Relaxed structures: Ag3Ti on amorphous ZrO2

The learned potential PET-MAD made the oxide and the electrode by melting and quenching. DFT then relaxed the atoms toward forces of 0.1 eV/Å.

A periodic stack of oxide and electrode (Ag53O84Ti17Zr42), relaxed in r2SCAN:
196
Lattice="10.5 0 0 0 10.5 0 0 0 26.5836" pbc="T T T"
Zr 3.438 2.415 0.004
Zr 1.144 5.834 0.21
Zr 9.429 9.192 0.732
Zr 10.11 2.234 0.766
O 7.964 7.675 0.752
Zr 6.834 1.049 0.883
O 0.571 4.083 0.998
O 0.356 7.602 0.99
O 5.295 2.706 1.145
O 3.645 0.39 1.17
O 0.303 0.267 1.305
O 8.048 2.794 1.368
O 5.178 8.258 1.391
O 4.878 5.54 1.716
Zr 6.79 4.426 1.765
O 7.708 9.922 1.761
O 2.656 2.576 1.98
O 2.169 5.91 2.091
O 2.606 8.67 2.06
Zr 2.032 0.081 2.414
Zr 7.032 8.111 2.525
Zr 3.897 7.124 2.657
O 7.589 6.032 2.771
O 6.001 0.941 2.926
O 10.472 2.463 2.885
Zr 1.387 4.034 3.01
Zr 0.844 7.489 3.015
O 9.269 8.118 3.075
Zr 4.441 2.395 3.159
O 10.498 5.566 3.315
O 5.982 3.802 3.595
O 0.849 9.528 3.783
O 5.428 7.535 3.89
O 8.736 0.614 4.029
O 3.172 0.821 3.986
O 3.198 3.882 4.122
O 2.525 7.262 4.289
Zr 8.875 6.132 4.397
Zr 6.787 0.563 4.734
O 8.596 4.165 4.732
O 7.513 8.918 4.657
Zr 9.614 2.353 4.767
Zr 9.653 9.455 4.895
O 0.826 3.561 5.064
O 5.154 2.005 5.22
O 10.452 7.376 5.192
Zr 6.572 3.903 5.524
O 7.086 6.024 5.537
O 7.667 2.137 5.749
O 5.415 9.88 5.758
Zr 3.761 0.547 5.904
O 10.491 0.823 5.877
Zr 5.99 7.815 5.894
Zr 2.581 3.777 6.057
Zr 1.93 7.567 6.2
O 4.675 4.429 6.437
O 2.403 9.626 6.425
O 4.082 7.434 6.507
O 2.503 1.874 6.777
O 2.266 5.627 6.786
Ti 1.038 0.236 7.26
Ti 4.304 5.823 7.59
Ag 9.885 8.71 7.832
Ag 7.178 6.185 8.322
Ag 7.291 8.94 8.422
Ag 8.661 0.901 8.558
Ag 6.312 3.522 8.619
Ag 4.515 8.704 8.811
Ag 10.049 6.174 8.91
Ag 5.733 0.796 9.022
Ag 9.017 3.634 8.962
Ag 1.689 8.126 9.304
Ag 1.052 2.527 9.417
Ag 2.983 0.333 9.709
Ag 2.303 5.377 9.712
Ag 3.835 3.035 9.883
Ag 0.255 10.38 10.141
Ag 5.135 5.492 10.278
Ag 6.374 7.954 10.836
Ag 9.16 8.082 10.772
Ti 7.926 5.439 10.955
Ag 7.657 10.468 11.044
Ag 7.085 2.757 11.13
Ag 0.05 4.617 11.193
Ag 3.64 7.658 11.238
Ag 4.871 1.085 11.742
Ag 9.747 1.938 11.685
Ag 1.018 7.268 12.069
Ag 2.077 2.429 12.215
Ag 3.297 5.002 12.412
Ag 2.368 10.015 12.373
Ag 6.085 6.113 13.002
Ag 10.133 9.738 13.034
Ag 5.042 9.196 13.128
Ti 9.104 6.407 13.224
Ti 7.617 8.634 13.209
Ti 8.459 3.838 13.445
Ag 7.666 1.095 13.603
Ag 5.58 3.262 13.588
Ti 0.76 4.874 13.738
Ag 3.012 7.532 14.017
Ag 4.135 0.92 14.432
Ti 10.397 2.196 14.39
Ti 0.456 7.477 14.946
Ag 2.482 2.995 14.975
Ag 1.695 10.066 15.113
Ag 4.084 5.262 15.162
Ag 5.53 7.703 15.436
Ti 6.86 5.02 15.497
Ag 8.383 7.744 15.56
Ti 9.549 4.84 15.681
Ag 9.313 10.398 15.672
Ag 6.373 10.459 15.878
Ti 8.033 2.461 16.152
Ti 5.342 2.914 16.468
Ag 1.673 5.323 16.593
Ag 2.826 7.923 16.842
Ag 0.903 1.617 16.885
Ag 3.665 0.367 17.164
Ag 7.198 6.775 17.655
Ag 10.096 6.886 17.712
Ag 3.033 3.18 17.821
Ag 0.631 9.542 17.837
Ti 4.858 5.459 17.912
Ag 10.191 3.758 18.03
Ag 8.076 9.308 18.004
Ag 5.192 8.641 18.108
Ti 7.203 4.068 18.167
Ti 6.5 1.233 18.433
Ti 9.264 1.081 18.657
O 6.702 2.808 19.663
O 4.423 5.519 19.809
O 5.711 0.299 20.047
O 8.354 5.11 20.041
O 3.509 2.081 20.315
O 8.577 1.246 20.402
Zr 6.54 6.331 20.415
Zr 4.926 3.542 20.477
O 1.87 4.902 20.527
Zr 10.457 5.586 20.516
O 1.033 7.328 20.462
O 10.336 3.405 20.777
O 7.211 8.15 20.796
Zr 0.852 9.399 20.762
Zr 3.045 6.707 20.889
O 2.98 8.935 20.888
Zr 8.275 3.237 21.018
Zr 3.897 0.206 21.127
O 1.465 0.775 21.14
Zr 7.354 10.084 21.128
Zr 1.784 2.889 21.367
O 9.451 9.345 21.422
O 6.457 4.581 21.664
O 5.013 7.041 21.706
O 3.598 3.938 22.083
O 5.851 2.239 22.396
O 9.996 5.759 22.409
O 5.532 9.899 22.49
O 2.76 6.482 22.84
O 3.329 0.905 22.945
O 8.609 3.111 23.014
O 0.971 8.868 23.092
O 7.904 0.142 23.178
O 1.309 3.366 23.313
Zr 5.628 7.959 23.357
Zr 9.392 9.191 23.458
O 7.679 7.915 23.611
Zr 6.251 3.942 23.684
Zr 2.971 4.536 23.901
Zr 5.259 1.016 24.014
O 10.307 0.476 24.105
Zr 9.873 4.675 24.106
O 7.815 5.202 24.161
O 4.921 5.469 24.176
O 3.947 8.74 24.229
Zr 2.151 7.783 24.325
Zr 1.816 0.582 24.447
Zr 8.652 1.631 24.464
O 4.36 2.978 24.58
O 1.356 5.785 24.715
O 6.75 2.249 24.939
O 3.72 0.736 25.367
O 9.705 3.054 25.441
O 5.849 7.513 25.424
O 9.42 8.54 25.41
Zr 7.92 6.862 25.488
O 1.933 9.469 25.604
O 9.691 5.808 25.814
O 1.535 1.897 25.998
O 5.894 10.434 26.003
O 3.122 4.522 26.154
O 3.105 7.215 26.243
Zr 4.784 5.955 26.28
O 8.709 0.752 26.418
O 6.722 5.232 26.51
Zr 4.066 9.334 26.464

A periodic stack of oxide and electrode (Ag53O84Ti17Zr42), relaxed in r2SCAN:
196
Lattice="10.5 0 0 0 10.5 0 0 0 26.8628" pbc="T T T"
O 3.52 8.756 0.005
Zr 2.379 3.406 0.194
Zr 7.505 0.995 0.295
O 6.361 9.65 0.302
Zr 6.961 5.719 0.375
O 3.216 1.551 0.571
Zr 9.539 3.386 0.559
O 0.788 4.739 0.873
O 3.012 6.477 1.173
Zr 2.08 8.481 1.412
Zr 9.173 8.788 1.438
O 0.392 2.235 1.466
O 7.839 2.725 1.504
O 0.175 7.232 1.5
O 5.687 1.096 1.63
O 8.737 5.083 1.642
O 3.506 3.687 2.027
O 0.49 9.722 2.035
O 5.975 5.171 2.093
O 8.501 0.177 2.163
O 3.427 9.972 2.258
Zr 3.999 1.75 2.498
O 7.964 7.718 2.579
Zr 3.897 5.582 2.821
Zr 0.12 5.651 2.845
Zr 0.029 0.972 2.959
Zr 7.513 4.181 3.157
O 2.502 7.751 3.389
O 1.989 1.524 3.497
O 6.041 2.752 3.607
Zr 7.129 0.802 3.667
O 1.901 5.108 3.722
O 6.008 9.573 3.681
O 8.903 2.049 3.866
O 4.988 7.122 3.886
Zr 4.056 9.123 3.941
O 9.414 4.571 4.082
O 10.396 7.061 4.289
Zr 7.147 7.991 4.335
O 4.272 0.945 4.495
O 4.264 4.413 4.635
O 7.167 5.74 4.634
O 8.262 9.778 4.685
O 0.215 0.381 5.037
Zr 2.2 1.029 5.421
Zr 1.615 7.49 5.391
O 2.728 9.466 5.423
O 7.01 1.586 5.625
Zr 5.261 2.62 5.557
Zr 2.229 4.364 5.635
O 0.815 2.844 5.699
Zr 9.344 2.307 5.859
Zr 9.207 5.794 5.867
Zr 5.264 5.956 5.853
O 3.196 6.287 6.089
O 8.457 7.709 6.087
O 5.923 7.86 6.199
O 3.275 2.612 6.278
O 0.734 5.625 6.262
Zr 9.479 9.574 6.32
O 8.593 3.982 6.714
O 0.575 8.514 6.669
O 5.813 4.147 6.78
O 9.315 0.894 7.207
Ti 7.183 7.472 7.577
Ti 7.236 4.718 7.907
Ag 3.523 10.434 8.703
Ag 4.232 7.709 8.789
Ag 6.486 9.88 8.912
Ag 0.697 0.628 9.049
Ag 2.754 2.59 9.016
Ag 5.526 2.047 9.121
Ag 8.309 1.65 9.179
Ag 1.583 6.301 9.193
Ag 9.222 6.251 9.155
Ag 9.228 8.975 9.635
Ag 0.121 3.454 9.684
Ag 4.929 4.965 9.677
Ag 6.586 7.335 10.275
Ag 1.897 8.8 10.432
Ag 7.97 4.186 10.569
Ag 2.444 4.495 11.023
Ti 4.825 10.085 11.189
Ti 2.178 0.983 11.406
Ag 9.827 1.193 11.467
Ag 3.959 7.07 11.472
Ag 6.957 1.795 11.585
Ag 4.433 2.723 11.575
Ag 10.397 5.565 11.581
Ti 7.631 9.653 11.765
Ti 8.397 7.15 12.349
Ag 6.092 5.376 12.351
Ti 10.442 8.95 12.502
Ag 1.763 6.909 13.003
Ti 3.054 9.466 13.015
Ag 0.829 3.43 13.099
Ti 5.835 8.249 13.089
Ag 8.512 4.261 13.399
Ag 3.625 4.792 13.484
Ti 5.556 0.339 13.69
Ti 3.162 1.867 13.839
Ag 0.642 0.783 13.879
Ag 8.362 1.315 13.87
Ag 5.934 3.073 14.026
Ti 9.969 6.588 14.379
Ag 8.353 9.02 14.504
Ag 7.221 6.372 14.895
Ag 3.649 7.463 14.954
Ag 1.094 8.832 15.122
Ag 9.9 3.12 15.558
Ag 2.036 4.167 15.606
Ag 3.676 10.298 15.652
Ag 4.872 5.214 15.904
Ag 5.954 8.825 15.929
Ti 6.716 1.061 16.162
Ag 9.576 0.328 16.254
Ti 4.395 2.421 16.349
Ag 1.649 1.462 16.413
Ag 7.225 3.845 16.415
Ag 1.643 6.566 16.988
Ag 9.414 5.488 17.101
Ag 9.899 8.264 17.281
Ag 7.28 7.226 17.651
Ag 2.121 9.265 17.783
Ag 4.304 7.279 17.905
Ag 8.718 2.301 18.126
Ag 0.759 3.537 18.137
Ti 4.975 10.279 18.144
Ag 3.36 4.533 18.175
Ti 7.71 9.988 18.155
Ti 6.029 2.153 18.597
Ag 5.97 5.054 18.558
Ag 0.369 0.725 18.796
Ag 3.033 1.843 18.786
O 8.154 9.216 19.827
O 1.047 5.469 19.932
O 4.446 9.943 19.923
O 5.884 2.869 20.457
Zr 2.64 6.502 20.47
O 1.629 8.406 20.466
Zr 10.038 8.584 20.47
O 8.806 3.578 20.554
Zr 6.322 9.452 20.768
O 10.189 0.046 20.977
O 9.295 6.66 21.034
Zr 10.176 4.808 21.208
Zr 3.027 9.677 21.407
Zr 4.115 2.984 21.485
O 3.291 4.836 21.554
O 3.862 7.704 21.633
O 7.221 0.433 21.839
O 2.983 1.299 21.825
Zr 7.327 3.324 21.927
O 6.718 7.8 21.906
O 4.897 9.78 22.473
O 1.427 6.546 22.561
O 9.639 8.667 22.567
Zr 9.189 0.238 22.698
O 0.754 3.789 22.773
O 6.213 4.715 22.797
O 5.614 2.333 23.033
O 8.877 4.819 22.955
Zr 8.452 6.881 22.963
O 1.822 9.796 23.11
O 8.339 2.199 23.282
Zr 5.115 7.713 23.328
Zr 2.296 4.959 23.516
O 3.403 3.211 23.553
Zr 6.059 0.451 23.746
O 0.115 1.221 23.764
Zr 2.189 1.403 23.802
Zr 1.227 8.057 24.041
O 4.323 5.804 24.13
O 7.833 9.987 24.186
Zr 9.833 3.151 24.29
O 6.952 7.1 24.298
O 3.212 7.922 24.394
Zr 5.307 3.976 24.493
O 9.842 7.116 24.513
O 5.463 9.203 24.833
O 3.614 0.669 24.884
O 1.704 5.897 25.234
O 1.356 2.893 25.319
O 6.059 1.315 25.679
O 9.591 4.614 25.731
Zr 7.296 8.626 25.684
O 6.692 4.346 25.877
O 8.945 2.085 26.019
Zr 3.646 6.735 26.043
O 3.816 4.385 26.115
O 1.08 8.179 26.21
Zr 10.476 6.388 26.374
O 5.603 6.962 26.573
O 8.778 9.822 26.629
Zr 4.514 0.009 26.651
O 8.44 7.202 26.832

A periodic stack of oxide and electrode (Ag53O84Ti17Zr42), relaxed in r2SCAN:
196
Lattice="10.5 0 0 0 10.5 0 0 0 26.5989" pbc="T T T"
Zr 7.496 2.335 0.193
Zr 3.803 4.253 0.177
Zr 7.388 9.553 0.163
O 9.339 3.479 0.289
O 5.521 5.445 0.281
O 1.523 8.393 0.424
O 8.572 0.732 0.836
O 0.717 0.946 0.837
O 9.449 8.936 0.914
O 2.773 5.774 1.027
O 3.243 0.006 1.191
O 6.013 0.437 1.19
O 7.828 6.148 1.344
O 1.113 3.466 1.699
O 0.082 6.002 1.693
Zr 5.824 6.853 1.747
O 4.474 8.347 1.743
O 7.34 3.211 2.019
Zr 2.41 1.772 2.102
O 7.086 8.573 2.057
O 3.828 3.557 2.205
Zr 2.36 8.844 2.191
Zr 9.516 3.996 2.356
Zr 9.894 0.193 2.457
Zr 9.073 7.364 2.521
Zr 2.07 5.046 2.851
Zr 5.371 9.865 2.987
O 1.552 0.152 3.094
Zr 5.678 2.575 3.099
O 0.182 8.682 3.128
O 9.839 2.155 3.237
O 2.313 7.063 3.211
O 4.146 1.115 3.281
O 8.672 5.431 3.5
O 5.748 6.437 3.622
O 6.604 0.94 3.84
O 3.602 9.183 4.042
O 0.373 4.49 4.057
O 2.216 2.443 4.23
O 8.975 10.254 4.227
O 8.755 7.591 4.636
O 5.622 3.555 4.732
O 2.989 5.151 4.699
O 6.234 9.063 4.668
Zr 2.635 0.323 4.984
Zr 0.286 2.628 5.224
Zr 2.704 7.288 5.173
Zr 9.488 5.68 5.336
Zr 10.355 8.977 5.289
Zr 6.248 7.159 5.438
O 0.621 6.918 5.49
O 0.63 0.671 5.552
Zr 7.407 10.448 5.573
Zr 3.404 3.492 5.815
O 9.036 3.585 5.836
O 1.89 9.064 5.866
O 7.415 5.624 6.003
O 4.431 6.999 6.123
O 3.786 1.403 6.237
Zr 6.968 3.668 6.402
O 6.818 1.613 6.528
O 1.569 3.463 6.561
O 8.986 9.512 6.725
O 4.962 3.527 7.139
Ti 5.154 1.522 7.705
Ag 5.964 9.263 8.11
Ag 3.125 9.883 8.334
Ti 8.637 8.768 8.383
Ag 3.877 7.179 8.51
Ag 9.484 5.951 8.667
Ag 1.486 4.579 8.77
Ag 6.662 6.673 8.93
Ag 1.039 7.873 8.922
Ag 7.698 0.962 9.216
Ag 4.407 4.494 9.245
Ag 0.168 0.152 9.268
Ag 7.362 3.928 9.256
Ag 9.903 2.815 9.508
Ag 2.841 1.991 9.657
Ti 4.91 0.056 10.384
Ti 5.603 2.244 10.705
Ag 2.576 6.158 10.752
Ag 7.299 9.123 10.79
Ag 2.243 9.859 10.907
Ti 4.641 8.057 11.13
Ag 8.274 6.505 11.224
Ag 0.047 4.88 11.306
Ag 10.101 8.637 11.274
Ag 5.948 5.213 11.413
Ag 9.104 0.84 11.661
Ag 1.087 2.309 11.807
Ag 8.048 3.405 11.931
Ag 3.472 3.793 11.861
Ag 6.286 0.197 12.83
Ag 3.592 1.13 12.762
Ag 1.99 7.879 12.816
Ti 4.402 6.3 13.242
Ag 0.919 10.457 13.248
Ti 6.754 7.795 13.3
Ag 5.63 3.229 13.509
Ag 9.898 6.757 13.456
Ag 1.751 5.103 13.623
Ag 8.871 9.536 13.842
Ag 10.042 3.456 13.881
Ti 4.427 9.002 13.922
Ti 7.486 5.185 14.343
Ag 7.856 1.748 14.406
Ag 2.094 2.531 15.026
Ag 4.945 1.172 15.306
Ag 4.071 4.56 15.407
Ag 2.787 7.144 15.376
Ag 2.533 10.335 15.465
Ti 5.642 7.026 15.576
Ti 6.715 9.547 15.635
Ag 10.364 0.861 15.696
Ti 8.331 7.414 15.676
Ag 0.39 8.484 15.662
Ti 10.493 5.505 15.899
Ag 8.896 3.28 16.391
Ag 6.044 3.144 16.8
Ag 4.129 8.96 17.281
Ag 2.155 4.151 17.418
Ag 7.429 5.5 17.415
Ti 1.664 6.945 17.78
Ag 6.158 0.431 17.945
Ti 3.437 1.443 17.891
Ag 4.534 5.911 17.856
Ag 8.955 10.331 17.876
Ti 1.583 9.965 18.003
Ag 9.46 7.559 18.068
Ag 6.707 8.165 18.108
Ti 0.509 2.044 18.215
Ag 10.019 4.798 18.431
Ag 8.144 2.277 18.78
O 1.576 6.708 19.624
O 4.106 1.349 19.71
O 1.79 9.857 19.933
O 0.494 2.244 20.099
O 4.172 4.443 20.121
Zr 3.924 9.635 20.215
O 6.825 3.442 20.302
O 9.705 8.617 20.292
Zr 10.466 0.082 20.522
Zr 3.176 6.01 20.712
O 4.136 7.729 20.722
Zr 4.926 2.791 20.922
O 9.624 4.953 20.998
Zr 0.063 6.874 21.041
Zr 7.697 8.701 21.162
O 5.858 9.712 21.186
O 6.831 6.598 21.287
Zr 7.638 4.634 21.544
Zr 0.278 3.322 21.788
O 1.504 5.045 21.882
O 8.71 10.388 21.934
O 1.501 7.792 22.11
O 0.534 1.089 22.34
O 3.379 10.289 22.277
O 3.367 2.84 22.362
O 9.124 7.398 22.396
O 5.884 1.6 22.46
O 8.902 2.986 22.587
O 3.882 5.869 22.646
O 5.985 4.266 22.669
Zr 5.683 6.794 22.944
O 6.96 8.631 23.164
Zr 5.422 10.15 23.244
Zr 2.408 1.286 23.295
Zr 8.898 1.113 23.534
Zr 2.529 4.757 23.748
O 4.41 8.315 23.652
Zr 2.355 8.393 23.744
O 1.218 3.097 23.768
O 7.261 6.139 24.018
Zr 5.729 2.863 24.131
Zr 8.74 7.774 24.308
O 4.267 1.224 24.371
O 7.284 1.4 24.707
O 2.355 6.615 24.719
O 1.997 10.217 24.727
O 4.155 4.117 24.751
O 0.327 8.177 24.773
O 10.281 1.322 25.038
O 8.803 9.749 24.984
O 7.23 3.779 25.28
O 5.721 9.883 25.449
O 9.54 6.14 25.517
O 1.612 4.555 25.764
Zr 7.605 5.586 26.015
O 7.316 7.71 25.952
Zr 0.194 9.901 25.975
Zr 0.692 2.764 26.198
Zr 0.941 6.524 26.325
Zr 4.461 0.681 26.368
O 5.392 2.539 26.492
O 2.782 2.31 26.584

A periodic stack of oxide and electrode (Ag53O84Ti17Zr42), relaxed in r2SCAN:
196
Lattice="10.5 0 0 0 10.5 0 0 0 25.99" pbc="T T T"
O 6.198 3.697 0.056
Zr 7.864 5.032 0.092
Zr 7.375 8.471 0.139
O 8.747 2.868 0.301
Zr 6.954 1.679 0.368
Zr 4.405 5.628 0.422
O 8.094 10.321 0.541
O 0.035 1.113 1.09
O 8.633 7.05 1.132
O 3.962 7.553 1.215
O 0.692 3.618 1.297
O 2.763 10.36 1.333
O 0.188 8.898 1.404
O 5.36 1.299 1.559
O 3.57 4.017 1.653
O 0.685 6.398 1.893
O 6.26 8.743 1.919
O 8.305 4.52 2.084
O 5.707 5.849 2.108
O 7.742 1.703 2.44
Zr 9.491 2.756 2.357
Zr 1.799 4.816 2.538
Zr 1.176 10.496 2.523
Zr 4.153 2.262 2.774
Zr 9.756 7.603 2.902
Zr 7.008 10.338 3.029
Zr 4.914 7.61 3.123
O 8.77 9.396 3.328
Zr 6.978 5.046 3.474
O 2.481 1.312 3.575
O 3.125 6.314 3.596
O 10.387 1.31 3.663
O 0.182 3.918 3.743
O 5.518 3.515 3.778
O 8.267 6.573 4.041
O 5.348 0.918 4.12
O 0.747 9.108 4.071
O 2.803 3.73 4.164
O 3.631 8.784 4.316
O 6.185 8.901 4.397
O 0.314 6.565 4.519
O 5.678 6.302 4.733
O 8.099 3.757 4.756
O 7.837 0.73 5
Zr 1.214 2.454 4.953
Zr 2.062 7.612 4.987
Zr 6.538 2.287 5.249
Zr 4.127 4.876 5.23
Zr 9.609 10.278 5.171
Zr 9.608 5.146 5.454
Zr 4.813 9.963 5.739
Zr 7.221 7.586 5.87
O 8.828 8.716 6.095
O 0.333 1.051 6.158
O 2.767 6.059 6.184
O 5.568 3.812 6.308
O 0.675 4.059 6.263
O 8.176 5.958 6.587
O 5.392 1.275 6.676
O 5.788 8.684 6.869
Ag 2.188 9.32 7.377
Ti 2.167 4.679 7.5
Ag 2.197 1.641 7.713
Ti 4.517 3.014 7.664
Ag 0.317 7.273 7.902
Ag 9.616 1.673 8.273
Ag 3.725 7.094 8.355
Ag 6.359 5.639 8.523
Ag 7.014 0.748 8.591
Ag 10.125 4.395 8.66
Ag 6.75 8.403 9.144
Ag 4.072 10.447 9.075
Ag 9.47 9.452 9.219
Ag 7.612 3.345 9.386
Ag 8.956 6.562 9.933
Ti 2.366 3.265 10.002
Ti 1.568 6.008 9.96
Ag 1.644 8.786 10.126
Ag 0.958 0.902 10.189
Ti 4.265 4.996 10.17
Ag 5.053 2.337 10.36
Ag 4.258 8.112 10.803
Ag 8.794 1.15 11.023
Ag 6.224 10.403 11.048
Ag 6.544 6.685 11.342
Ag 10.171 4.321 11.368
Ag 3.321 0.565 11.684
Ag 8.429 8.738 11.767
Ag 6.562 4.01 11.874
Ag 0.278 7.265 12.136
Ag 2.175 5.13 12.424
Ag 1.159 2.291 12.666
Ti 0.422 10.166 12.754
Ti 3.878 3.13 12.983
Ag 2.671 8.665 12.985
Ag 8.548 5.86 13.144
Ag 4.549 6.351 13.203
Ag 5.508 9.113 13.249
Ag 8.72 2.869 13.265
Ti 5.92 1.562 13.387
Ag 8.193 0.113 13.734
Ti 3.454 0.549 14.378
Ag 0.39 4.232 14.454
Ag 6.277 4.457 14.512
Ag 9.505 8.336 14.519
Ag 1.542 6.826 14.625
Ag 6.873 7.373 14.927
Ag 10.33 1.322 15.173
Ag 3.304 4.787 15.179
Ag 4.076 8.395 15.517
Ti 7.619 2.194 15.729
Ti 4.876 2.395 15.717
Ag 1.367 9.529 15.668
Ti 6.053 10.43 15.695
Ag 8.672 5.146 15.879
Ag 2.132 2.357 16.112
Ag 5.307 6.22 16.808
Ag 10.489 7.202 16.835
Ag 8.653 10.319 16.778
Ag 3.635 0.181 17.25
Ag 0.812 4.528 17.226
Ag 2.666 6.893 17.323
Ag 6.656 3.987 17.394
Ag 7.956 7.712 17.561
Ag 3.694 4.132 17.816
Ti 0.787 0.717 18.035
Ti 5.622 8.816 18.032
Ti 6.336 1.236 18.201
Ti 9.334 2.547 18.189
Ti 8.993 5.365 18.651
O 0.291 9.763 19.339
O 0.445 2.058 19.374
O 8.006 1.734 19.471
O 6.412 9.994 19.498
Zr 0.198 7.61 19.587
O 5.39 2.44 19.665
O 2.136 7.104 19.716
O 5.037 7.728 19.689
Zr 8.559 10.25 19.671
O 2.908 0.679 19.85
O 7.485 5.439 19.865
O 10.165 5.745 20.216
Zr 7.205 3.452 20.255
O 2.751 4.198 20.26
Zr 3.703 6.132 20.416
Zr 0.5 3.873 20.468
Zr 4.438 9.721 20.529
Zr 6.979 7.224 20.634
O 8.784 8.445 20.749
Zr 3.715 2.371 20.786
Zr 1.164 0.07 21.084
O 9.666 0.6 21.332
O 2.703 9.157 21.422
O 9.046 3.564 21.492
O 5.595 5.949 21.652
O 4.639 0.775 21.926
O 1.867 1.756 21.969
O 6.716 2.772 22.132
O 5.437 8.595 22.149
O 7.433 10.381 22.249
O 3.088 6.491 22.292
O 0.834 4.564 22.434
O 8.227 6.772 22.516
O 0.47 9.042 22.47
Zr 8.539 1.704 22.727
O 3.876 3.312 22.665
Zr 8.863 8.943 22.894
Zr 9.354 5.032 23.075
Zr 2.291 8.264 23.232
Zr 5.681 6.923 23.531
Zr 5.742 10.357 23.54
Zr 2.415 5.086 23.745
Zr 2.87 1.616 23.787
O 9.693 2.97 23.838
Zr 5.731 3.362 23.837
O 1.042 6.664 23.859
O 9.323 0.175 23.999
O 7.471 4.646 23.986
O 3.406 10.046 23.968
O 7.022 8.584 24.064
O 7.074 1.535 24.294
O 4.572 5.097 24.355
O 4.032 7.626 24.465
O 4.697 1.756 24.612
O 2.059 3.318 24.692
O 1.194 0.958 24.818
O 9.437 8.274 24.961
O 9.747 5.314 25.186
O 1.592 8.708 25.267
Zr 0.278 2.686 25.501
O 6.38 6.551 25.6
O 5.55 9.831 25.574
Zr 10.365 10.055 25.619
O 2.372 5.759 25.847
Zr 0.455 6.967 25.879
Zr 3.669 9.202 25.978
